Relaxed structures from a DFT study of these cases:
- aniline adsorbed on Si0.5Ge0.5(100), with OH on each dimer's Si and H on its Ge, on alternate sides of the row
- the reaction aniline → NHPh* + H* (by N-H scission, opening one of the surface's Si-Ge bonds) on Si0.5Ge0.5(100), with OH on each dimer's Si and H on its Ge, on alternate sides of the row
- the reaction OH* + aniline → NHPh* + H2O on Si0.5Ge0.5(100), with OH on each dimer's Si and H on its Ge, on alternate sides of the row
- the reaction Ge-H* + aniline → Ge-NHPh* + H2 on Si0.5Ge0.5(100), with OH on each dimer's Si and H on its Ge, on alternate sides of the row

They can include metastable forms and reference structures, such as a clean host or a free molecule. Learned potentials proposed many of the starting structures, and made any amorphous part.

A slab (Ge28H24O4Si28), relaxed in r2SCAN+rVV10 with the first 32 atoms held:
84
Lattice="11.0667 0 0 0 11.0667 0 0 0 32.5" pbc="T T F"
H 3.598 0.842 6.015
H 9.121 0.841 6.006
H 4.704 1.916 6.021
H 10.257 1.954 6.036
H 0.807 3.582 6.037
H 6.372 3.599 6.017
H 1.93 4.685 6.029
H 7.483 4.721 6.046
H 9.133 6.326 6.044
H 3.584 6.371 6
H 4.724 7.488 6.036
H 10.237 7.505 6.044
H 0.831 9.102 6.049
H 6.342 9.119 6.042
H 1.928 10.234 6.017
H 7.467 10.225 6.018
Ge 2.767 0 6.959
Ge 8.3 0 6.959
Si 0 2.767 6.959
Ge 5.533 2.767 6.959
Ge 2.767 5.533 6.959
Si 8.3 5.533 6.959
Si 0 8.3 6.959
Si 5.533 8.3 6.959
Si 1.383 1.383 8.343
Ge 6.917 1.383 8.343
Si 4.15 4.15 8.343
Ge 9.683 4.15 8.343
Si 1.383 6.917 8.343
Si 6.917 6.917 8.343
Ge 4.15 9.683 8.343
Ge 9.683 9.683 8.343
Si 2.723 2.809 9.674
Si 0.047 5.517 9.703
Ge 5.536 5.53 9.721
Ge 2.755 8.275 9.742
Si 8.257 8.305 9.688
Si 5.547 11.051 9.715
Ge 0.001 0.041 9.76
Ge 8.334 2.738 9.787
Ge 4.117 1.389 10.989
Ge 9.663 6.905 10.991
Si 1.365 4.131 11.13
Si 6.936 4.159 11.063
Si 1.398 9.696 11.06
Si 9.718 1.394 11.224
Ge 4.164 6.914 11.217
Ge 6.905 9.67 11.166
Ge 5.532 2.781 12.378
Si 8.279 5.543 12.361
Ge 11.054 8.325 12.377
Si 2.771 11.055 12.358
Si 0.036 2.764 12.569
Ge 2.728 5.49 12.612
Si 5.538 8.303 12.631
Ge 8.343 11.06 12.631
Si 1.453 1.29 13.813
Ge 9.646 4.239 13.847
Si 6.984 6.844 13.842
Si 4.083 9.761 13.832
Ge 6.831 1.427 13.934
Ge 1.298 6.984 13.936
Si 9.767 9.609 13.921
Ge 4.219 4.09 13.965
Si 5.002 0.43 15.114
Ge 3.262 2.168 15.134
Ge 7.784 3.321 15.145
Si 6.076 5.077 15.135
Si 10.54 6.049 15.143
Ge 8.793 7.777 15.121
Ge 2.261 8.887 15.123
Si 0.488 10.606 15.08
H 2.828 2.492 16.578
H 8.186 2.99 16.598
H 8.37 8.14 16.553
H 2.668 8.541 16.567
O 5.365 10.93 16.631
O 0.007 11.056 16.603
O 5.804 5.455 16.727
O 11.013 5.633 16.675
H 5.229 6.203 16.91
H 0.638 0.504 17.115
H 5.892 0.437 17.194
H 10.339 5.261 17.251

A slab (C6Ge28H29NO3Si28), relaxed in r2SCAN+rVV10 with the first 32 atoms held:
95
Lattice="11.0667 0 0 0 11.0667 0 0 0 32.5" pbc="T T F"
H 3.598 0.842 6.015
H 9.121 0.841 6.006
H 4.704 1.916 6.021
H 10.257 1.954 6.036
H 0.807 3.582 6.037
H 6.372 3.599 6.017
H 1.93 4.685 6.029
H 7.483 4.721 6.046
H 9.133 6.326 6.044
H 3.584 6.371 6
H 4.724 7.488 6.036
H 10.237 7.505 6.044
H 0.831 9.102 6.049
H 6.342 9.119 6.042
H 1.928 10.234 6.017
H 7.467 10.225 6.018
Ge 2.767 0 6.959
Ge 8.3 0 6.959
Si 0 2.767 6.959
Ge 5.533 2.767 6.959
Ge 2.767 5.533 6.959
Si 8.3 5.533 6.959
Si 0 8.3 6.959
Si 5.533 8.3 6.959
Si 1.383 1.383 8.343
Ge 6.917 1.383 8.343
Si 4.15 4.15 8.343
Ge 9.683 4.15 8.343
Si 1.383 6.917 8.343
Si 6.917 6.917 8.343
Ge 4.15 9.683 8.343
Ge 9.683 9.683 8.343
Si 2.725 2.808 9.674
Si 0.045 5.519 9.703
Ge 5.536 5.532 9.723
Ge 2.755 8.276 9.74
Si 8.256 8.307 9.69
Si 5.549 11.046 9.714
Ge 0.001 0.04 9.763
Ge 8.332 2.739 9.784
Ge 4.119 1.382 10.983
Ge 9.664 6.91 10.994
Si 1.366 4.135 11.125
Si 6.935 4.158 11.063
Si 1.4 9.693 11.061
Si 9.708 1.392 11.222
Ge 4.166 6.922 11.22
Ge 6.906 9.671 11.173
Ge 5.538 2.766 12.369
Si 8.278 5.548 12.359
Ge 11.056 8.328 12.385
Si 2.777 11.048 12.356
Si 0.03 2.765 12.551
Ge 2.73 5.496 12.606
Si 5.538 8.309 12.644
Ge 8.336 11.063 12.645
Si 1.443 1.291 13.783
Ge 9.648 4.242 13.833
Ge 4.226 4.087 13.931
Si 6.994 6.849 13.852
Ge 1.306 6.986 13.941
Si 9.768 9.612 13.931
Si 4.091 9.774 13.854
Ge 6.818 1.425 13.956
Si 4.954 0.479 15.14
Ge 3.223 2.203 15.103
Ge 7.787 3.331 15.137
Si 6.063 5.088 15.122
Si 10.552 6.036 15.14
Ge 8.809 7.771 15.134
Ge 2.258 8.898 15.128
Si 0.49 10.623 15.077
H 2.763 2.517 16.538
O 0.033 0.039 16.599
H 8.245 2.999 16.574
H 8.387 8.13 16.568
H 2.658 8.558 16.576
O 5.248 0.017 16.707
N 5.59 5.642 16.718
O 11.021 5.6 16.673
H 5.271 6.604 16.731
H 0.654 0.611 17.06
H 10.38 5.097 17.184
H 5.197 0.731 17.352
C 4.829 4.824 17.575
H 3.104 6.11 17.583
H 6.378 3.351 17.792
C 3.538 5.191 17.966
C 5.362 3.62 18.053
C 2.802 4.379 18.816
C 4.615 2.811 18.902
H 1.802 4.684 19.099
H 5.057 1.903 19.302
C 3.331 3.182 19.287
H 2.757 2.553 19.956

A slab (Ge28H24O4Si28), relaxed in r2SCAN+rVV10 with the first 32 atoms held:
84
Lattice="11.0667 0 0 0 11.0667 0 0 0 32.5" pbc="T T F"
H 3.598 0.842 6.015
H 9.121 0.841 6.006
H 4.704 1.916 6.021
H 10.257 1.954 6.036
H 0.807 3.582 6.037
H 6.372 3.599 6.017
H 1.93 4.685 6.029
H 7.483 4.721 6.046
H 9.133 6.326 6.044
H 3.584 6.371 6
H 4.724 7.488 6.036
H 10.237 7.505 6.044
H 0.831 9.102 6.049
H 6.342 9.119 6.042
H 1.928 10.234 6.017
H 7.467 10.225 6.018
Ge 2.767 0 6.959
Ge 8.3 0 6.959
Si 0 2.767 6.959
Ge 5.533 2.767 6.959
Ge 2.767 5.533 6.959
Si 8.3 5.533 6.959
Si 0 8.3 6.959
Si 5.533 8.3 6.959
Si 1.383 1.383 8.343
Ge 6.917 1.383 8.343
Si 4.15 4.15 8.343
Ge 9.683 4.15 8.343
Si 1.383 6.917 8.343
Si 6.917 6.917 8.343
Ge 4.15 9.683 8.343
Ge 9.683 9.683 8.343
Si 2.723 2.808 9.675
Si 0.048 5.515 9.703
Ge 5.537 5.53 9.721
Ge 2.755 8.276 9.741
Si 8.256 8.305 9.688
Si 5.546 11.051 9.715
Ge 0.001 0.041 9.76
Ge 8.334 2.738 9.786
Ge 4.116 1.39 10.991
Ge 9.662 6.904 10.988
Si 1.365 4.13 11.131
Si 6.936 4.159 11.063
Si 1.4 9.698 11.06
Si 9.717 1.394 11.224
Ge 4.164 6.915 11.217
Ge 6.904 9.671 11.165
Ge 5.535 2.779 12.378
Si 8.278 5.545 12.361
Ge 11.056 8.322 12.37
Si 2.768 11.058 12.363
Si 0.036 2.762 12.57
Ge 2.732 5.488 12.609
Si 5.538 8.306 12.631
Ge 8.34 11.06 12.63
Si 1.456 1.298 13.823
Ge 9.643 4.236 13.844
Si 6.982 6.846 13.844
Si 4.085 9.764 13.835
Ge 6.828 1.423 13.939
Ge 1.298 6.981 13.928
Si 9.774 9.611 13.911
Ge 4.222 4.088 13.961
Si 4.989 0.438 15.122
Ge 3.26 2.18 15.145
Ge 7.781 3.321 15.145
Si 6.074 5.076 15.132
Si 10.544 6.041 15.136
Ge 8.802 7.776 15.112
Ge 2.26 8.881 15.118
Si 0.5 10.612 15.076
H 8.386 8.145 16.548
O 0.142 0.105 16.598
H 2.836 2.516 16.584
H 8.186 2.999 16.599
H 2.66 8.538 16.565
O 5.342 10.939 16.643
O 5.797 5.445 16.726
O 11.016 5.628 16.67
H 5.203 6.178 16.911
H 10.433 5.043 17.163
H 10.799 10.545 17.2
H 5.647 0.52 17.283

A slab (C6Ge28H29NO4Si28), relaxed in r2SCAN+rVV10 with the first 32 atoms held:
96
Lattice="11.0667 0 0 0 11.0667 0 0 0 32.5" pbc="T T F"
H 3.598 0.842 6.015
H 9.121 0.841 6.006
H 4.704 1.916 6.021
H 10.257 1.954 6.036
H 0.807 3.582 6.037
H 6.372 3.599 6.017
H 1.93 4.685 6.029
H 7.483 4.721 6.046
H 9.133 6.326 6.044
H 3.584 6.371 6
H 4.724 7.488 6.036
H 10.237 7.505 6.044
H 0.831 9.102 6.049
H 6.342 9.119 6.042
H 1.928 10.234 6.017
H 7.467 10.225 6.018
Ge 2.767 0 6.959
Ge 8.3 0 6.959
Si 0 2.767 6.959
Ge 5.533 2.767 6.959
Ge 2.767 5.533 6.959
Si 8.3 5.533 6.959
Si 0 8.3 6.959
Si 5.533 8.3 6.959
Si 1.383 1.383 8.343
Ge 6.917 1.383 8.343
Si 4.15 4.15 8.343
Ge 9.683 4.15 8.343
Si 1.383 6.917 8.343
Si 6.917 6.917 8.343
Ge 4.15 9.683 8.343
Ge 9.683 9.683 8.343
Si 2.719 2.808 9.672
Si 0.043 5.514 9.703
Ge 5.54 5.534 9.721
Ge 2.757 8.279 9.743
Si 8.255 8.3 9.689
Si 5.544 11.047 9.715
Ge 0.005 0.045 9.761
Ge 8.336 2.739 9.787
Ge 4.104 1.38 10.984
Ge 9.656 6.896 10.994
Si 1.359 4.127 11.128
Si 6.947 4.17 11.063
Si 1.405 9.705 11.063
Si 9.723 1.398 11.226
Ge 4.171 6.921 11.219
Ge 6.899 9.661 11.164
Ge 5.526 2.784 12.34
Si 8.289 5.535 12.392
Ge 11.052 8.327 12.355
Si 2.772 11.056 12.385
Si 0.032 2.769 12.584
Ge 2.721 5.497 12.591
Ge 8.343 11.05 12.612
Si 5.539 8.306 12.652
Si 1.445 1.298 13.838
Ge 6.815 1.421 13.878
Ge 4.201 4.074 13.919
Ge 9.659 4.237 13.898
Si 6.989 6.844 13.866
Ge 1.296 6.993 13.903
Si 9.766 9.601 13.903
Si 4.091 9.768 13.871
Si 5.019 0.46 15.123
Ge 3.262 2.177 15.143
Ge 7.733 3.301 15.126
Si 6.004 5.097 15.113
Ge 8.813 7.769 15.136
Ge 2.255 8.873 15.125
Si 0.489 10.595 15.074
Si 10.584 6.059 15.164
O 0.076 0.047 16.608
O 5.472 0 16.649
H 2.852 2.55 16.579
O 5.575 5.628 16.628
H 8.397 8.167 16.564
H 2.625 8.521 16.575
H 8.682 1.701 16.67
O 0.115 5.736 16.661
N 8.197 2.582 16.818
H 4.819 5.198 17.036
H 6.03 0.632 17.115
H 10.942 10.412 17.234
H 10.573 5.421 17.344
H 7.517 5.027 17.651
C 8.866 3.347 17.775
H 10.395 1.878 18.133
C 8.403 4.623 18.126
C 10.002 2.845 18.427
C 9.052 5.359 19.112
C 10.636 3.586 19.413
H 8.673 6.342 19.366
C 10.169 4.849 19.766
H 0.449 3.178 19.898
H 10.673 5.429 20.529
